Relaxed structures: Fm-3m YN(100) on F-43m BeS(100)

2 cells of YN(100) on 2 of BeS(100), with [010] along [001]; the film is strained by −0.4% and −0.4% in the plane and +0.4% along its normal. The learned potential PET-MAD placed the film on the substrate, for up to three pairs of terminations. DFT then relaxed up to 6 Å on each side of the interface, with the rest of the substrate held and the rest of the film rigid, and the same atoms of each slab alone.

The interface (16 Be, 20 N, 16 S and 20 Y atoms), relaxed in r2SCAN+rVV10:
72
Lattice="3.4399 3.4399 0 -3.4399 3.4399 0 0 0 56" pbc="T T F"
Be 0 0.002 7.077
S -0.003 1.859 7.241
S 0 5.022 7.242
Be 1.719 1.719 8.493
Be 1.721 5.157 8.495
S -1.726 3.438 9.718
S 1.725 3.439 9.719
Be 0 0 10.936
Be 0 3.44 10.928
S 0 1.72 12.132
S 0 5.16 12.132
Be -1.72 1.72 13.348
Be 1.72 1.72 13.348
S -1.72 3.44 14.564
S 1.72 3.44 14.564
Be 0 0 15.78
Be 0 3.44 15.78
S 0 1.72 16.996
S 0 5.16 16.996
Be -1.72 1.72 18.212
Be 1.72 1.72 18.212
S -1.72 3.44 19.429
S 1.72 3.44 19.429
Be 0 3.437 20.642
Be 0 6.86 20.635
S 0 1.698 21.834
S 0 5.152 21.867
Be -1.687 1.709 23.059
Be 1.687 1.709 23.059
S -1.743 3.41 24.292
S 1.744 3.41 24.292
Be 0.001 3.796 25.241
N 0.001 4.056 26.849
Y -1.719 2.284 26.934
Y 1.721 2.284 26.934
N 0.001 0.721 27.146
Y 0.001 0.59 29.379
N -1.734 2.322 29.366
N 1.736 2.323 29.366
Y 0.001 4.027 29.399
N 0.001 0.6 31.832
Y -1.719 2.32 31.832
Y 1.721 2.32 31.832
N 0.001 4.04 31.832
Y 0.001 0.6 34.285
N -1.719 2.32 34.285
N 1.721 2.32 34.285
Y 0.001 4.04 34.285
N 0.001 0.6 36.739
Y -1.719 2.32 36.739
Y 1.721 2.32 36.739
N 0.001 4.04 36.739
Y 0.001 0.6 39.193
N -1.719 2.32 39.193
N 1.721 2.32 39.193
Y 0.001 4.04 39.193
N 0.001 0.6 41.646
Y -1.719 2.32 41.646
Y 1.721 2.32 41.646
N 0.001 4.04 41.646
Y 0.001 0.6 44.1
N -1.719 2.32 44.1
N 1.721 2.32 44.1
Y 0.001 4.04 44.1
N -0.004 0.6 46.574
Y -1.716 2.321 46.557
Y 1.724 2.321 46.557
N -0.004 4.04 46.574
Y 0.001 0.598 48.946
N -1.723 2.317 48.906
N 1.717 2.317 48.906
Y 0.001 4.038 48.946

The strained slab of Fm-3m YN(100) alone (20 N and 20 Y atoms), relaxed in r2SCAN+rVV10:
40
Lattice="3.4399 3.4399 0 -3.4399 3.4399 0 0 0 35.84" pbc="T T F"
Y -1.716 2.253 6.938
Y 1.724 2.253 6.939
N -0.002 0.534 6.979
N -0.002 3.974 6.979
Y 0.004 0.535 9.33
N -1.72 2.256 9.311
N 1.72 2.256 9.311
Y 0.005 3.975 9.326
N 0.003 0.536 11.788
Y -1.716 2.256 11.788
Y 1.723 2.256 11.788
N 0.003 3.976 11.788
Y 0.003 0.536 14.241
N -1.716 2.256 14.241
N 1.723 2.256 14.241
Y 0.003 3.976 14.241
N 0.003 0.536 16.695
Y -1.716 2.256 16.695
Y 1.723 2.256 16.695
N 0.003 3.976 16.695
Y 0.003 0.536 19.149
N -1.716 2.256 19.149
N 1.723 2.256 19.149
Y 0.003 3.976 19.149
N 0.003 0.536 21.602
Y -1.716 2.256 21.602
Y 1.723 2.256 21.602
N 0.003 3.976 21.602
Y 0.003 0.536 24.056
N -1.716 2.256 24.056
N 1.723 2.256 24.056
Y 0.003 3.976 24.056
N -0.001 0.535 26.53
Y -1.714 2.256 26.513
Y 1.726 2.256 26.513
N -0.001 3.975 26.53
Y 0.003 0.534 28.902
N -1.721 2.253 28.862
N 1.719 2.253 28.862
Y 0.003 3.974 28.902

The interface (16 Be, 20 N, 16 S and 20 Y atoms), relaxed in r2SCAN+rVV10:
72
Lattice="3.4399 3.4399 0 -3.4399 3.4399 0 0 0 57.6" pbc="T T F"
S -0.003 5.164 6.655
Be -1.294 5.158 8.079
Be 1.286 5.158 8.08
S -1.725 3.438 9.172
S 1.719 3.438 9.171
Be -0.003 0.022 10.398
Be -0.002 3.416 10.394
S 0 1.721 11.614
S 0 5.157 11.591
Be -1.72 1.72 12.811
Be 1.72 1.72 12.811
S -1.72 3.44 14.027
S 1.72 3.44 14.027
Be 0 0 15.243
Be 0 3.44 15.243
S 0 1.72 16.459
S 0 5.16 16.459
Be -1.72 1.72 17.675
Be 1.72 1.72 17.675
S -1.72 3.44 18.892
S 1.72 3.44 18.892
Be 0 0 20.108
Be 0 3.44 20.108
S -0.001 1.72 21.33
S 0 5.16 21.314
Be -1.704 5.162 22.536
Be 1.704 5.162 22.536
S -1.72 3.442 23.765
S 1.721 3.442 23.765
Be 0.001 0.424 24.84
Be 0.001 3.022 24.841
S 0.007 1.722 26.293
Y -1.7 1.743 28.946
Y 1.742 1.743 28.946
N 0.019 3.506 29.049
N 0.019 6.86 29.051
Y 0.021 0.023 31.371
N -1.691 1.744 31.364
N 1.732 1.744 31.364
Y 0.021 3.464 31.37
N 0.021 0.024 33.825
Y -1.699 1.744 33.825
Y 1.741 1.744 33.825
N 0.021 3.464 33.825
Y 0.021 0.024 36.278
N -1.699 1.744 36.278
N 1.741 1.744 36.278
Y 0.021 3.464 36.278
N 0.021 0.024 38.732
Y -1.699 1.744 38.732
Y 1.741 1.744 38.732
N 0.021 3.464 38.732
Y 0.021 0.024 41.185
N -1.699 1.744 41.185
N 1.741 1.744 41.185
Y 0.021 3.464 41.185
N 0.021 0.024 43.639
Y -1.699 1.744 43.639
Y 1.741 1.744 43.639
N 0.021 3.464 43.639
Y 0.021 0.024 46.093
N -1.699 1.744 46.093
N 1.741 1.744 46.093
Y 0.021 3.464 46.093
Y -1.696 1.744 48.55
Y 1.744 1.744 48.55
N 0.017 0.024 48.566
N 0.017 3.463 48.566
Y 0.021 0.022 50.938
N -1.703 1.741 50.899
N 1.737 1.741 50.899
Y 0.021 3.462 50.938
